Relaxed structures from a DFT study of interstitial K at the 90° Shockley partial in Si (Fd-3m)

They can include metastable forms and reference structures, such as a clean host or a free molecule. Learned potentials proposed many of the starting structures, and made any amorphous part.

The defect in the dipole's cell (KSi576, charge +1), relaxed in r2SCAN:
577
Lattice="18.8602 -18.9094 0.0129 21.0645 18.9094 -0.0214 0 0 15.3992" pbc="T T T"
Si 19.655 -16.147 0.019
Si 21.842 -15.346 0.019
Si 15.081 -12.981 0.016
Si 21.744 -12.99 0.014
Si 17.302 -12.194 0.017
Si 23.927 -12.162 0.014
Si 10.548 -9.867 0.016
Si 17.261 -9.831 0.014
Si 23.896 -9.821 0.01
Si 19.485 -9.051 0.014
Si 19.508 -6.692 0.015
Si 26.116 -6.702 0.004
Si 8.26 -5.887 0.008
Si 15.065 -5.896 0.006
Si 21.733 -5.904 0.014
Si 28.329 -5.934 0.027
Si 28.366 -3.589 0.042
Si 15.16 -3.53 0.005
Si 21.817 -3.545 0.022
Si 3.688 -2.76 0.018
Si 17.432 -2.755 0.007
Si 24.042 -2.755 0.026
Si 17.73 -0.406 0.015
Si 1.113 0.401 0.036
Si 19.967 0.4 -0.001
Si 34.581 0.429 0
Si 20.255 2.748 0.008
Si 34.032 2.746 0.034
Si 7.346 2.789 0.001
Si 13.745 2.897 0.017
Si 29.33 3.424 0.048
Si 22.504 3.544 0.01
Si 15.953 3.608 0.008
Si 36.246 3.569 0.008
Si 29.361 5.824 0.023
Si 16.016 5.943 0.009
Si 22.616 5.902 0.005
Si 31.609 6.641 -0.001
Si 18.225 6.714 0.002
Si 24.861 6.676 0.009
Si 24.893 9.042 0.003
Si 11.642 9.061 -0.007
Si 18.248 9.061 0.001
Si 13.847 9.824 0.024
Si 20.457 9.849 -0.003
Si 27.129 9.824 0.014
Si 20.425 12.204 -0.007
Si 27.105 12.2 -0.001
Si 16.02 12.934 -0.015
Si 22.635 12.992 -0.007
Si 22.544 15.351 -0.01
Si 18.109 16.135 -0.015
Si 3.371 -0.399 0.084
Si 7.639 0.426 0.069
Si 13.824 12.157 0.058
Si 30.583 -2.849 0.17
Si 13.348 0.615 0.263
Si 31.146 -0.61 0.67
Si 11.136 0.617 1.254
Si 33.344 -0.608 1.671
Si 11.716 -3.425 1.805
Si 10.581 2.868 1.76
Si 16.341 -16.141 1.943
Si 18.54 -15.34 1.943
Si 18.43 -12.984 1.939
Si 25.029 -12.959 1.923
Si 13.9 -12.25 1.939
Si 20.636 -12.195 1.937
Si 13.891 -9.859 1.931
Si 20.596 -9.84 1.934
Si 27.185 -9.82 1.909
Si 16.13 -9.06 1.941
Si 29.403 -9.096 1.927
Si 9.43 -9.043 1.942
Si 22.804 -9.042 1.936
Si 29.396 -6.776 1.935
Si 16.159 -6.685 1.943
Si 22.825 -6.693 1.936
Si 9.434 -6.639 1.929
Si 18.404 -5.907 1.941
Si 25.04 -5.912 1.93
Si 11.684 -5.824 1.869
Si 25.123 -3.56 1.936
Si 4.84 -3.54 1.946
Si 18.499 -3.543 1.947
Si 33.744 -2.898 1.927
Si 20.744 -2.75 1.943
Si 14.051 -2.7 1.909
Si 21.023 -0.399 1.924
Si 27.605 -0.433 1.902
Si 23.289 0.394 1.883
Si 37.743 0.409 1.922
Si 23.612 2.742 1.925
Si 4.088 2.76 1.933
Si 16.965 2.757 1.937
Si 32.732 3.401 1.94
Si 19.19 3.548 1.934
Si 25.907 3.494 1.926
Si 6.237 3.608 1.905
Si 12.714 3.731 1.922
Si 32.722 5.811 1.924
Si 19.296 5.903 1.928
Si 25.986 5.869 1.925
Si 12.736 6.038 1.931
Si 14.95 6.74 1.935
Si 21.521 6.697 1.929
Si 8.345 6.768 1.863
Si 28.267 9.025 1.937
Si 14.954 9.068 1.945
Si 21.556 9.056 1.925
Si 17.153 9.847 1.926
Si 23.782 9.842 1.925
Si 17.121 12.189 1.924
Si 23.759 12.207 1.921
Si 19.313 12.987 1.919
Si 25.983 13.003 1.925
Si 19.217 15.338 1.91
Si 21.405 16.141 1.911
Si 21.109 18.501 1.927
Si 31.589 -6.011 2.02
Si 27.341 -2.788 1.968
Si 7.063 -2.709 1.955
Si 14.526 -0.372 2.01
Si 4.504 0.415 1.998
Si 16.742 0.403 1.962
Si 30.384 2.648 2.035
Si 28.249 6.625 1.961
Si 31.567 -3.686 2.098
Si 6.81 -0.341 2.106
Si 29.808 0.342 2.325
Si 11.235 -0.343 3.461
Si 34.263 0.343 3.661
Si 9.474 3.684 3.696
Si 26.088 -9.07 3.841
Si 12.774 -9.029 3.847
Si 12.788 -6.631 3.825
Si 10.658 -2.65 3.753
Si 24.285 -0.405 3.831
Si 36.582 -0.416 3.779
Si 1.139 0.409 3.836
Si 26.506 0.37 3.789
Si 33.996 2.709 3.826
Si 13.685 2.783 3.828
Si 36.222 3.536 3.834
Si 9.453 6.008 3.765
Si 24.874 6.682 3.848
Si 18.24 9.035 3.846
Si 24.911 9.057 3.847
Si 20.447 9.837 3.85
Si 20.418 12.192 3.843
Si 27.148 12.246 3.846
Si 22.626 12.981 3.843
Si 22.527 15.337 3.835
Si 18.114 16.146 3.832
Si 19.664 -16.144 3.865
Si 21.847 -15.339 3.868
Si 15.07 -13.008 3.857
Si 21.741 -12.99 3.862
Si 17.294 -12.211 3.86
Si 23.932 -12.193 3.858
Si 10.545 -9.867 3.863
Si 23.889 -9.851 3.857
Si 17.262 -9.846 3.859
Si 19.486 -9.059 3.859
Si 19.514 -6.7 3.858
Si 26.087 -6.743 3.853
Si 28.302 -6.041 3.856
Si 15.047 -5.868 3.865
Si 21.737 -5.905 3.858
Si 8.323 -5.808 3.863
Si 28.321 -3.735 3.871
Si 21.834 -3.55 3.856
Si 34.825 -3.616 3.868
Si 15.116 -3.491 3.872
Si 8.313 -3.393 3.853
Si 3.663 -2.77 3.861
Si 24.061 -2.759 3.855
Si 17.405 -2.74 3.87
Si 3.362 -0.408 3.864
Si 17.71 -0.391 3.926
Si 13.429 0.426 3.901
Si 19.979 0.401 3.88
Si 26.983 2.698 3.883
Si 20.266 2.752 3.858
Si 7.302 2.892 3.856
Si 22.518 3.543 3.851
Si 15.901 3.555 3.857
Si 29.356 5.822 3.918
Si 15.993 5.906 3.858
Si 22.626 5.905 3.85
Si 31.606 6.642 3.855
Si 18.208 6.687 3.851
Si 11.644 6.774 3.852
Si 11.637 9.093 3.859
Si 13.855 9.816 3.877
Si 27.151 9.854 3.856
Si 13.84 12.139 3.907
Si 16.02 12.951 3.856
Si 30.455 -2.87 4.032
Si 29.322 3.423 3.982
Si 7.716 0.602 4.122
Si 29.904 -0.618 4.538
Si 9.915 0.608 5.125
Si 27.688 -0.616 5.533
Si 10.45 2.852 5.628
Si 11.705 -3.436 5.739
Si 33.414 -0.435 5.672
Si 37.751 0.402 5.676
Si 8.36 6.748 5.714
Si 21.144 18.51 5.726
Si 16.319 -16.151 5.779
Si 18.525 -15.352 5.788
Si 18.421 -12.994 5.787
Si 25.027 -12.944 5.796
Si 13.945 -12.201 5.781
Si 20.629 -12.206 5.787
Si 20.586 -9.851 5.786
Si 13.914 -9.827 5.769
Si 27.193 -9.829 5.76
Si 22.794 -9.06 5.78
Si 29.398 -9.067 5.795
Si 9.428 -9.05 5.791
Si 16.149 -9.045 5.781
Si 16.174 -6.679 5.778
Si 22.809 -6.714 5.783
Si 29.393 -6.745 5.802
Si 9.432 -6.649 5.786
Si 31.598 -6.003 5.839
Si 18.417 -5.904 5.781
Si 25.019 -5.945 5.777
Si 11.678 -5.833 5.763
Si 4.825 -3.556 5.777
Si 25.075 -3.61 5.782
Si 18.517 -3.546 5.78
Si 27.284 -2.897 5.772
Si 33.701 -2.797 5.76
Si 7.032 -2.713 5.769
Si 14.009 -2.694 5.82
Si 20.764 -2.75 5.779
Si 21.052 -0.401 5.793
Si 4.338 0.408 5.816
Si 16.578 0.41 5.848
Si 23.292 0.404 5.776
Si 4.09 2.772 5.78
Si 16.951 2.752 5.786
Si 23.596 2.753 5.785
Si 19.185 3.543 5.78
Si 25.872 3.524 5.788
Si 32.862 3.523 5.776
Si 6.245 3.63 5.8
Si 12.661 3.585 5.755
Si 12.704 5.93 5.762
Si 19.293 5.901 5.778
Si 25.972 5.89 5.784
Si 32.787 5.892 5.771
Si 14.916 6.694 5.783
Si 21.521 6.689 5.775
Si 28.229 6.658 5.814
Si 14.938 9.032 5.795
Si 21.556 9.049 5.773
Si 28.258 9.044 5.789
Si 17.147 9.809 5.771
Si 23.782 9.831 5.773
Si 17.128 12.148 5.76
Si 23.754 12.196 5.766
Si 19.311 12.985 5.766
Si 25.975 12.989 5.769
Si 19.225 15.342 5.756
Si 21.415 16.145 5.76
Si 31.575 -3.68 5.899
Si 6.541 -0.377 5.88
Si 14.258 -0.333 5.948
Si 30.64 2.688 5.889
Si 31.238 0.384 6.17
Si 9.82 -0.374 7.309
Si 34.629 0.443 7.439
Si 26.762 0.325 7.546
Si 34.824 -3.659 7.635
Si 10.407 -2.683 7.597
Si 24.436 -0.413 7.644
Si 36.796 -0.407 7.63
Si 9.469 3.674 7.587
Si 9.443 5.996 7.641
Si 19.656 -16.147 7.713
Si 21.842 -15.345 7.716
Si 15.083 -12.982 7.711
Si 21.744 -12.989 7.712
Si 17.303 -12.194 7.714
Si 23.928 -12.16 7.711
Si 10.549 -9.868 7.717
Si 17.262 -9.831 7.711
Si 23.897 -9.819 7.708
Si 12.784 -9.053 7.697
Si 19.486 -9.05 7.71
Si 26.105 -9.038 7.685
Si 12.81 -6.668 7.674
Si 19.511 -6.691 7.711
Si 26.121 -6.698 7.701
Si 8.259 -5.887 7.71
Si 15.065 -5.896 7.705
Si 21.737 -5.903 7.708
Si 28.335 -5.929 7.72
Si 28.381 -3.582 7.729
Si 8.186 -3.513 7.698
Si 15.16 -3.53 7.704
Si 21.829 -3.544 7.707
Si 3.689 -2.76 7.716
Si 17.431 -2.755 7.705
Si 24.058 -2.754 7.695
Si 17.728 -0.405 7.713
Si 1.115 0.401 7.715
Si 19.965 0.4 7.694
Si 20.255 2.749 7.708
Si 27.023 2.686 7.674
Si 34.036 2.74 7.694
Si 7.345 2.788 7.7
Si 13.744 2.897 7.718
Si 22.505 3.544 7.708
Si 15.953 3.608 7.709
Si 36.249 3.567 7.697
Si 29.364 5.822 7.726
Si 16.015 5.943 7.71
Si 22.615 5.903 7.706
Si 31.611 6.64 7.7
Si 11.646 6.738 7.683
Si 18.225 6.714 7.705
Si 24.861 6.675 7.709
Si 24.893 9.042 7.704
Si 11.64 9.06 7.69
Si 18.248 9.06 7.705
Si 13.848 9.815 7.721
Si 20.457 9.849 7.698
Si 27.128 9.824 7.715
Si 13.828 12.145 7.744
Si 20.426 12.204 7.692
Si 27.104 12.2 7.701
Si 16.026 12.919 7.675
Si 22.635 12.993 7.692
Si 22.546 15.351 7.687
Si 18.115 16.133 7.679
Si 3.372 -0.399 7.773
Si 7.638 0.426 7.77
Si 29.335 3.421 7.754
Si 30.598 -2.831 7.854
Si 13.347 0.615 7.964
Si 31.198 -0.584 8.362
Si 11.136 0.617 8.955
Si 33.566 -0.554 9.184
Si 11.717 -3.426 9.505
Si 10.581 2.868 9.46
Si 16.344 -16.131 9.634
Si 18.544 -15.337 9.639
Si 18.432 -12.982 9.636
Si 25.025 -12.963 9.622
Si 13.903 -12.254 9.636
Si 20.637 -12.196 9.635
Si 13.892 -9.862 9.629
Si 20.594 -9.841 9.632
Si 27.178 -9.827 9.607
Si 16.131 -9.061 9.638
Si 29.396 -9.105 9.626
Si 9.431 -9.046 9.643
Si 22.8 -9.047 9.634
Si 29.382 -6.786 9.63
Si 16.16 -6.685 9.641
Si 22.819 -6.697 9.632
Si 9.435 -6.641 9.63
Si 18.406 -5.907 9.638
Si 25.033 -5.921 9.625
Si 11.684 -5.825 9.569
Si 25.096 -3.567 9.621
Si 4.839 -3.538 9.646
Si 18.504 -3.543 9.641
Si 33.748 -2.93 9.556
Si 20.752 -2.752 9.631
Si 27.308 -2.802 9.64
Si 14.052 -2.7 9.609
Si 21.027 -0.4 9.612
Si 27.589 -0.45 9.591
Si 23.294 0.391 9.561
Si 37.764 0.423 9.586
Si 23.614 2.738 9.621
Si 4.083 2.758 9.632
Si 16.965 2.757 9.638
Si 32.742 3.372 9.627
Si 19.19 3.548 9.635
Si 25.91 3.487 9.619
Si 6.233 3.605 9.604
Si 12.713 3.732 9.622
Si 32.726 5.794 9.618
Si 19.296 5.903 9.63
Si 25.987 5.864 9.623
Si 12.736 6.04 9.632
Si 14.95 6.741 9.636
Si 21.52 6.698 9.629
Si 8.342 6.761 9.561
Si 28.267 9.024 9.638
Si 14.954 9.069 9.646
Si 21.556 9.058 9.626
Si 23.781 9.844 9.626
Si 17.152 9.853 9.63
Si 17.119 12.198 9.626
Si 23.758 12.209 9.622
Si 19.313 12.99 9.618
Si 25.981 13.005 9.625
Si 19.221 15.34 9.607
Si 21.407 16.144 9.608
Si 21.121 18.505 9.609
Si 31.586 -6.049 9.709
Si 7.061 -2.708 9.655
Si 14.526 -0.372 9.71
Si 4.493 0.413 9.698
Si 16.742 0.403 9.662
Si 30.383 2.625 9.744
Si 28.25 6.623 9.662
Si 31.503 -3.739 9.787
Si 6.803 -0.341 9.806
Si 29.78 0.314 10.043
Si 11.235 -0.343 11.161
K 32.166 -1.288 11.349
Si 34.461 0.428 11.365
Si 9.472 3.684 11.395
Si 26.065 -9.104 11.541
Si 12.775 -9.034 11.546
Si 12.789 -6.633 11.524
Si 10.658 -2.65 11.453
Si 24.26 -0.407 11.521
Si 36.693 -0.399 11.488
Si 1.121 0.406 11.542
Si 26.472 0.373 11.47
Si 13.686 2.784 11.528
Si 34.029 2.754 11.526
Si 22.518 3.54 11.547
Si 36.248 3.565 11.534
Si 22.627 5.904 11.548
Si 9.452 6.009 11.465
Si 24.874 6.681 11.545
Si 18.238 9.041 11.548
Si 24.911 9.057 11.545
Si 20.416 12.196 11.544
Si 27.148 12.248 11.545
Si 22.623 12.985 11.543
Si 22.525 15.342 11.537
Si 18.121 16.15 11.53
Si 19.656 -16.146 11.567
Si 21.84 -15.346 11.569
Si 15.083 -12.987 11.557
Si 21.733 -12.998 11.562
Si 17.304 -12.2 11.56
Si 23.923 -12.208 11.557
Si 10.548 -9.877 11.562
Si 23.869 -9.871 11.557
Si 17.265 -9.839 11.558
Si 19.489 -9.056 11.558
Si 26.044 -6.787 11.553
Si 19.513 -6.699 11.557
Si 28.257 -6.117 11.561
Si 15.049 -5.87 11.564
Si 21.735 -5.906 11.557
Si 8.323 -5.807 11.563
Si 28.105 -3.829 11.58
Si 21.827 -3.552 11.553
Si 34.814 -3.581 11.561
Si 15.119 -3.493 11.57
Si 8.312 -3.392 11.553
Si 3.661 -2.768 11.562
Si 24.05 -2.762 11.551
Si 17.411 -2.742 11.568
Si 3.35 -0.407 11.567
Si 17.714 -0.392 11.623
Si 13.429 0.426 11.601
Si 19.984 0.398 11.574
Si 20.267 2.749 11.556
Si 26.978 2.695 11.582
Si 7.3 2.892 11.556
Si 15.901 3.556 11.558
Si 29.357 5.815 11.617
Si 15.993 5.908 11.559
Si 31.61 6.625 11.553
Si 18.207 6.691 11.552
Si 11.643 6.776 11.553
Si 11.637 9.096 11.56
Si 13.857 9.819 11.578
Si 20.446 9.839 11.55
Si 27.15 9.855 11.554
Si 13.842 12.143 11.609
Si 16.015 12.976 11.556
Si 29.321 3.415 11.685
Si 30.205 -3.051 11.79
Si 7.712 0.602 11.822
Si 29.691 -0.666 12.339
Si 9.913 0.608 12.823
Si 27.54 -0.619 13.282
Si 10.449 2.852 13.327
Si 11.707 -3.436 13.438
Si 37.755 0.417 13.427
Si 8.359 6.747 13.416
Si 16.318 -16.139 13.49
Si 18.525 -15.349 13.493
Si 18.42 -12.992 13.49
Si 25.025 -12.946 13.497
Si 13.945 -12.205 13.483
Si 20.627 -12.208 13.489
Si 20.58 -9.854 13.488
Si 13.913 -9.83 13.47
Si 27.19 -9.831 13.462
Si 9.429 -9.053 13.488
Si 22.786 -9.068 13.483
Si 29.398 -9.066 13.497
Si 16.149 -9.047 13.482
Si 9.433 -6.651 13.484
Si 16.174 -6.68 13.479
Si 22.794 -6.724 13.486
Si 29.393 -6.742 13.509
Si 25.001 -5.961 13.482
Si 31.603 -5.996 13.543
Si 18.417 -5.905 13.482
Si 11.678 -5.834 13.462
Si 4.823 -3.555 13.478
Si 25.013 -3.626 13.503
Si 18.518 -3.547 13.481
Si 27.207 -2.915 13.513
Si 20.766 -2.752 13.483
Si 33.724 -2.758 13.508
Si 7.031 -2.712 13.469
Si 14.012 -2.695 13.518
Si 21.048 -0.402 13.493
Si 33.559 -0.323 13.495
Si 4.33 0.407 13.52
Si 16.582 0.409 13.546
Si 23.284 0.404 13.477
Si 4.087 2.771 13.481
Si 16.952 2.751 13.485
Si 23.591 2.752 13.483
Si 19.186 3.541 13.478
Si 25.866 3.525 13.485
Si 32.864 3.501 13.491
Si 6.243 3.629 13.5
Si 12.661 3.586 13.454
Si 12.704 5.931 13.462
Si 19.294 5.9 13.476
Si 25.971 5.891 13.481
Si 32.787 5.877 13.476
Si 14.916 6.697 13.484
Si 21.522 6.688 13.474
Si 28.228 6.659 13.511
Si 14.937 9.037 13.499
Si 21.556 9.049 13.472
Si 28.258 9.044 13.486
Si 17.143 9.822 13.471
Si 23.781 9.832 13.471
Si 17.121 12.166 13.463
Si 23.753 12.197 13.465
Si 19.308 12.988 13.468
Si 25.974 12.99 13.468
Si 19.221 15.345 13.461
Si 21.411 16.147 13.464
Si 21.143 18.513 13.452
Si 31.562 -3.668 13.607
Si 6.536 -0.376 13.581
Si 14.261 -0.333 13.647
Si 30.632 2.663 13.59
Si 31.225 0.349 13.874
Si 9.82 -0.374 15.006
Si 10.408 -2.683 15.295
Si 26.71 0.345 15.294
Si 9.469 3.675 15.287
Si 9.444 5.997 15.342
Si 12.783 -9.053 15.397
Si 26.103 -9.041 15.387
Si 12.81 -6.668 15.374
Si 34.812 -3.642 15.392
Si 8.187 -3.514 15.396
Si 24.404 -0.412 15.361
Si 36.769 -0.406 15.372
Si 27.013 2.699 15.376
Si 11.647 6.74 15.383
